Relaxed structures: Fm-3m YN(100) on Fd-3m Ge(111)

6 cells of YN(100) on 5 of Ge(111), with [01-1] along [1-21]; the film is strained by +0.3% and −3.5% in the plane and +0.9% along its normal. The learned potential PET-MAD placed the film on the substrate, for up to three pairs of terminations. DFT then relaxed up to 6 Å on each side of the interface, with the rest of the substrate held and the rest of the film rigid, and the same atoms of each slab alone.

The interface (70 Ge, 5 H, 60 N and 60 Y atoms), relaxed in r2SCAN+rVV10:
195
Lattice="0 6.9296 0 -10.002 -3.4648 0 0 0 60.48" pbc="T T F"
H -7.991 -2.309 7.008
H -9.992 1.156 7.008
H -5.991 1.156 7.008
H -1.99 1.156 7.008
H -3.99 4.621 7.008
Ge -7.993 -2.308 8.55
Ge -9.993 1.157 8.55
Ge -5.992 1.157 8.55
Ge -1.992 1.157 8.55
Ge -3.992 4.622 8.55
Ge -9.994 -1.153 9.329
Ge -5.993 -1.153 9.329
Ge -7.994 2.312 9.329
Ge -3.993 2.312 9.329
Ge -1.992 5.776 9.329
Ge -9.995 -1.154 11.774
Ge -5.994 -1.154 11.774
Ge -7.994 2.31 11.774
Ge -3.993 2.311 11.774
Ge -1.993 5.775 11.774
Ge -7.995 0 12.596
Ge -3.994 0 12.596
Ge -9.995 3.465 12.596
Ge -5.994 3.465 12.596
Ge -1.993 3.465 12.596
Ge -8.002 0 15.046
Ge -4.001 0 15.046
Ge 0 0 15.046
Ge -6.001 3.465 15.046
Ge -2 3.465 15.046
Ge -8.002 -2.31 15.862
Ge -6.001 1.155 15.862
Ge -2 1.155 15.862
Ge -4.001 4.62 15.862
Ge 0 4.62 15.862
Ge -8.002 -2.31 18.312
Ge -6.001 1.155 18.312
Ge -2 1.155 18.312
Ge -4.001 4.62 18.312
Ge 0 4.62 18.312
Ge -6.001 -1.155 19.129
Ge -8.002 2.31 19.129
Ge -4.001 2.31 19.129
Ge 0 2.31 19.129
Ge -2 5.775 19.129
Ge -6.001 -1.155 21.579
Ge -8.002 2.31 21.579
Ge -4.001 2.31 21.579
Ge 0 2.31 21.579
Ge -2 5.775 21.579
Ge -8.002 0 22.395
Ge -4.001 0 22.395
Ge 0 0 22.395
Ge -6.001 3.465 22.395
Ge -2 3.465 22.395
Ge -4.006 -0.005 24.848
Ge -6.056 3.494 24.829
Ge -1.957 3.493 24.829
Ge -7.996 -0.008 24.869
Ge -0.017 6.922 24.87
Ge -5.992 1.198 25.627
Ge -2.018 1.198 25.627
Ge -4.005 4.571 25.556
Ge -8.062 -2.306 25.745
Ge -9.951 1.159 25.744
Ge -4.01 4.702 27.948
Ge -5.944 1.212 28.068
Ge -2.078 1.211 28.068
Ge -8.048 -2.155 28.234
Ge -9.973 1.308 28.232
Ge -5.945 -1.083 28.866
Ge -2.069 5.845 28.865
Ge -7.796 2.434 29.111
Ge -4.009 2.44 29.08
Ge -0.222 2.433 29.11
N -7.395 2.462 31.048
N -4.011 2.47 31.047
N -0.627 2.463 31.046
Y -5.695 0.639 31.296
Y -2.325 0.64 31.298
Y -5.686 4.316 31.328
Y -2.34 4.316 31.327
Y -9.006 -2.724 31.446
Y -9.019 0.742 31.445
N -7.421 -0.97 31.578
N -4.01 -0.988 31.566
N -0.602 5.964 31.579
N -5.681 0.792 33.743
N -2.342 0.792 33.741
N -5.684 4.169 33.732
N -2.339 4.169 33.734
N -9.011 -2.716 33.791
Y -7.339 -0.984 33.837
Y -4.012 -0.98 33.823
N -9.014 0.749 33.787
Y -4.011 2.473 33.825
Y -0.684 5.944 33.837
Y -7.335 2.475 33.889
Y -0.688 2.474 33.89
Y -9.013 -2.717 36.277
N -7.346 -0.984 36.277
N -4.012 -0.984 36.277
Y -9.013 0.748 36.277
Y -5.679 0.748 36.277
Y -2.345 0.748 36.277
N -7.346 2.48 36.277
N -4.012 2.48 36.277
N -0.678 2.48 36.277
Y -5.679 4.213 36.277
Y -2.345 4.213 36.277
N -0.678 5.945 36.277
N -9.013 -2.717 38.741
Y -7.346 -0.984 38.741
Y -4.012 -0.984 38.741
N -9.013 0.748 38.741
N -5.679 0.748 38.741
N -2.345 0.748 38.741
Y -7.346 2.48 38.741
Y -4.012 2.48 38.741
Y -0.678 2.48 38.741
N -5.679 4.213 38.741
N -2.345 4.213 38.741
Y -0.678 5.945 38.741
Y -9.013 -2.717 41.206
N -7.346 -0.984 41.206
N -4.012 -0.984 41.206
Y -9.013 0.748 41.206
Y -5.679 0.748 41.206
Y -2.345 0.748 41.206
N -7.346 2.48 41.206
N -4.012 2.48 41.206
N -0.678 2.48 41.206
Y -5.679 4.213 41.206
Y -2.345 4.213 41.206
N -0.678 5.945 41.206
N -9.013 -2.717 43.67
Y -7.346 -0.984 43.67
Y -4.012 -0.984 43.67
N -9.013 0.748 43.67
N -5.679 0.748 43.67
N -2.345 0.748 43.67
Y -7.346 2.48 43.67
Y -4.012 2.48 43.67
Y -0.678 2.48 43.67
N -5.679 4.213 43.67
N -2.345 4.213 43.67
Y -0.678 5.945 43.67
Y -9.013 -2.717 46.134
N -7.346 -0.984 46.134
N -4.012 -0.984 46.134
Y -9.013 0.748 46.134
Y -5.679 0.748 46.134
Y -2.345 0.748 46.134
N -7.346 2.48 46.134
N -4.012 2.48 46.134
N -0.678 2.48 46.134
Y -5.679 4.213 46.134
Y -2.345 4.213 46.134
N -0.678 5.945 46.134
N -9.013 -2.717 48.598
Y -7.346 -0.984 48.598
Y -4.012 -0.984 48.598
N -9.013 0.748 48.598
N -5.679 0.748 48.598
N -2.345 0.748 48.598
Y -7.346 2.48 48.598
Y -4.012 2.48 48.598
Y -0.678 2.48 48.598
N -5.679 4.213 48.598
N -2.345 4.213 48.598
Y -0.678 5.945 48.598
Y -9.01 -2.717 51.067
N -7.349 -0.985 51.082
N -4.015 -0.985 51.082
Y -9.01 0.748 51.067
Y -5.676 0.748 51.067
Y -2.342 0.748 51.067
N -7.349 2.48 51.082
N -4.015 2.48 51.082
N -0.681 2.48 51.082
Y -5.676 4.212 51.067
Y -2.342 4.212 51.067
N -0.681 5.945 51.082
N -9.016 -2.72 53.425
N -9.016 0.745 53.425
N -5.682 0.745 53.425
N -2.348 0.745 53.425
N -5.682 4.21 53.425
N -2.348 4.21 53.425
Y -7.346 -0.987 53.473
Y -4.012 -0.987 53.473
Y -7.346 2.478 53.473
Y -4.012 2.478 53.473
Y -0.678 2.478 53.473
Y -0.678 5.943 53.473

The strained slab of Fm-3m YN(100) alone (60 N and 60 Y atoms), relaxed in r2SCAN+rVV10:
120
Lattice="0 6.9296 0 -10.002 -3.4648 0 0 0 35.84" pbc="T T F"
Y -9.016 -2.702 6.883
N -7.352 -0.971 6.931
N -4.018 -0.971 6.931
Y -9.015 0.762 6.883
Y -5.681 0.761 6.884
Y -2.347 0.76 6.883
N -7.352 2.494 6.93
N -4.018 2.494 6.931
N -0.683 2.493 6.931
Y -5.681 4.226 6.884
Y -2.348 4.225 6.883
N -0.684 5.958 6.931
N -9.018 -2.7 9.275
Y -7.347 -0.97 9.291
Y -4.013 -0.97 9.291
N -9.018 0.764 9.275
N -5.684 0.764 9.276
N -2.35 0.764 9.275
Y -7.347 2.495 9.29
Y -4.013 2.495 9.291
Y -0.679 2.495 9.29
N -5.684 4.229 9.275
N -2.35 4.228 9.274
Y -0.679 5.959 9.29
Y -9.015 -2.701 11.762
N -7.348 -0.969 11.762
N -4.014 -0.969 11.762
Y -9.015 0.764 11.762
Y -5.681 0.764 11.762
Y -2.347 0.764 11.762
N -7.348 2.496 11.762
N -4.014 2.496 11.762
N -0.68 2.496 11.762
Y -5.681 4.229 11.762
Y -2.347 4.229 11.762
N -0.68 5.961 11.762
N -9.015 -2.701 14.226
Y -7.348 -0.969 14.226
Y -4.014 -0.969 14.226
N -9.015 0.764 14.226
N -5.681 0.764 14.226
N -2.347 0.764 14.226
Y -7.348 2.496 14.226
Y -4.014 2.496 14.226
Y -0.68 2.496 14.226
N -5.681 4.229 14.226
N -2.347 4.229 14.226
Y -0.68 5.961 14.226
Y -9.015 -2.701 16.69
N -7.348 -0.969 16.69
N -4.014 -0.969 16.69
Y -9.015 0.764 16.69
Y -5.681 0.764 16.69
Y -2.347 0.764 16.69
N -7.348 2.496 16.69
N -4.014 2.496 16.69
N -0.68 2.496 16.69
Y -5.681 4.229 16.69
Y -2.347 4.229 16.69
N -0.68 5.961 16.69
N -9.015 -2.701 19.154
Y -7.348 -0.969 19.154
Y -4.014 -0.969 19.154
N -9.015 0.764 19.154
N -5.681 0.764 19.154
N -2.347 0.764 19.154
Y -7.348 2.496 19.154
Y -4.014 2.496 19.154
Y -0.68 2.496 19.154
N -5.681 4.229 19.154
N -2.347 4.229 19.154
Y -0.68 5.961 19.154
Y -9.015 -2.701 21.619
N -7.348 -0.969 21.619
N -4.014 -0.969 21.619
Y -9.015 0.764 21.619
Y -5.681 0.764 21.619
Y -2.347 0.764 21.619
N -7.348 2.496 21.619
N -4.014 2.496 21.619
N -0.68 2.496 21.619
Y -5.681 4.229 21.619
Y -2.347 4.229 21.619
N -0.68 5.961 21.619
N -9.015 -2.701 24.083
Y -7.348 -0.969 24.083
Y -4.014 -0.969 24.083
N -9.015 0.764 24.083
N -5.681 0.764 24.083
N -2.347 0.764 24.083
Y -7.348 2.496 24.083
Y -4.014 2.496 24.083
Y -0.68 2.496 24.083
N -5.681 4.229 24.083
N -2.347 4.229 24.083
Y -0.68 5.961 24.083
Y -9.012 -2.701 26.551
N -7.352 -0.969 26.566
N -4.018 -0.969 26.566
Y -9.012 0.763 26.551
Y -5.678 0.763 26.551
Y -2.344 0.763 26.551
N -7.352 2.496 26.566
N -4.018 2.496 26.566
N -0.684 2.496 26.566
Y -5.678 4.228 26.551
Y -2.344 4.228 26.551
N -0.684 5.961 26.566
N -9.018 -2.704 28.91
N -9.018 0.761 28.91
N -5.684 0.761 28.91
N -2.35 0.761 28.91
N -5.684 4.225 28.91
N -2.35 4.225 28.91
Y -7.348 -0.971 28.957
Y -4.014 -0.971 28.957
Y -7.348 2.494 28.957
Y -4.014 2.494 28.957
Y -0.68 2.494 28.957
Y -0.68 5.959 28.957
